Relaxed structures from a DFT study of H2S adsorbed on 4H-SiC(0001), with one OH on each top Si atom

They can include metastable forms and reference structures, such as a clean host or a free molecule. Learned potentials proposed many of the starting structures, and made any amorphous part.

A slab (C48H26O12SSi48), relaxed in r2SCAN+rVV10 with the first 36 atoms held:
135
Lattice="10.6518 0 0 -5.3259 9.2248 0 0 0 28" pbc="T T F"
H 0 0 5
H 5.326 0 5
H 2.663 1.538 5
H 7.989 1.538 5
H 0 3.075 5
H 5.326 3.075 5
H -2.663 4.613 5
H 2.663 4.613 5
H 0 6.15 5
H 5.326 6.15 5
H -2.663 7.688 5
H 2.663 7.688 5
C 0 0 6.098
C 5.326 0 6.098
C 2.663 1.537 6.098
C 7.989 1.537 6.098
C 0 3.075 6.098
C 5.326 3.075 6.098
C -2.663 4.612 6.098
C 2.663 4.612 6.098
C 0 6.15 6.098
C 5.326 6.15 6.098
C -2.663 7.687 6.098
C 2.663 7.687 6.098
Si 3.551 0 6.729
Si 8.877 0 6.729
Si 0.888 1.537 6.729
Si 6.213 1.537 6.729
Si -1.775 3.075 6.729
Si 3.551 3.075 6.729
Si 0.888 4.612 6.729
Si 6.213 4.612 6.729
Si -1.775 6.15 6.729
Si 3.551 6.15 6.729
Si -4.438 7.687 6.729
Si 0.888 7.687 6.729
C 3.551 0.001 8.616
C 8.877 0.001 8.617
C 0.888 1.536 8.617
C 6.214 1.536 8.617
C -1.775 3.076 8.617
C 3.551 3.076 8.617
C 0.888 4.611 8.617
C 6.214 4.611 8.617
C -1.775 6.151 8.617
C 3.551 6.151 8.616
C -4.438 7.686 8.617
C 0.888 7.686 8.617
Si 2.663 1.539 9.245
Si 7.989 1.539 9.246
Si 0 3.073 9.246
Si 5.326 3.073 9.246
Si -2.663 4.614 9.246
Si 2.663 4.614 9.246
Si 0 6.148 9.246
Si 5.326 6.148 9.246
Si -2.663 7.689 9.246
Si 2.663 7.689 9.246
Si -5.326 9.223 9.247
Si 0 9.223 9.245
C 2.663 1.542 11.128
C 7.99 1.542 11.129
C 0 3.07 11.13
C 5.326 3.07 11.128
C -2.662 4.617 11.129
C 2.663 4.617 11.128
C 0 6.145 11.13
C 5.326 6.146 11.129
C -2.663 7.692 11.128
C 2.664 7.691 11.129
C 0 9.22 11.128
C 5.326 9.221 11.13
Si 1.776 0.007 11.764
Si 7.101 0.006 11.763
Si 4.439 1.531 11.763
Si 9.765 1.532 11.766
Si 1.776 3.081 11.763
Si 7.101 3.081 11.763
Si -0.887 4.605 11.765
Si 4.439 4.606 11.763
Si -3.55 6.157 11.763
Si 1.776 6.156 11.764
Si -0.887 7.681 11.763
Si 4.439 7.681 11.764
C 1.781 0.017 13.655
C 7.107 0.016 13.652
C 4.445 1.52 13.654
C 9.77 1.522 13.66
C 1.782 3.092 13.652
C 7.106 3.092 13.654
C -0.882 4.595 13.659
C 4.444 4.596 13.653
C -3.545 6.168 13.654
C 1.781 6.167 13.656
C -0.882 7.671 13.655
C 4.444 7.671 13.657
Si 2.676 1.558 14.264
Si 7.999 1.556 14.266
Si 0.015 3.055 14.269
Si 5.338 3.055 14.264
Si -2.652 4.631 14.261
Si 2.676 4.631 14.263
Si 0.013 6.132 14.263
Si 5.339 6.13 14.263
Si -2.65 7.707 14.264
Si 2.675 7.707 14.265
Si -5.313 9.206 14.267
Si 0.013 9.206 14.262
O 2.778 1.635 15.912
O 8.092 1.621 15.91
O 0.163 2.998 15.912
O 5.441 2.982 15.911
O -2.566 4.717 15.913
O 2.787 4.708 15.911
O 5.446 6.048 15.912
O 0.107 6.059 15.914
O -2.551 7.785 15.914
O 2.776 7.785 15.913
O -5.204 9.129 15.914
O 0.115 9.129 15.911
H 1.982 2.013 16.317
H 7.295 1.981 16.329
H 4.642 2.62 16.326
H 1.983 5.053 16.328
H 7.27 5.077 16.301
H -0.695 5.684 16.31
H 4.649 5.677 16.323
H -3.349 8.163 16.317
H 1.98 8.162 16.32
H -0.686 8.766 16.32
H 4.643 8.785 16.331
H -0.617 2.702 16.406
H -1.78 4.711 18.597
S 8.691 3.389 18.719
H -1.498 3.389 19.979
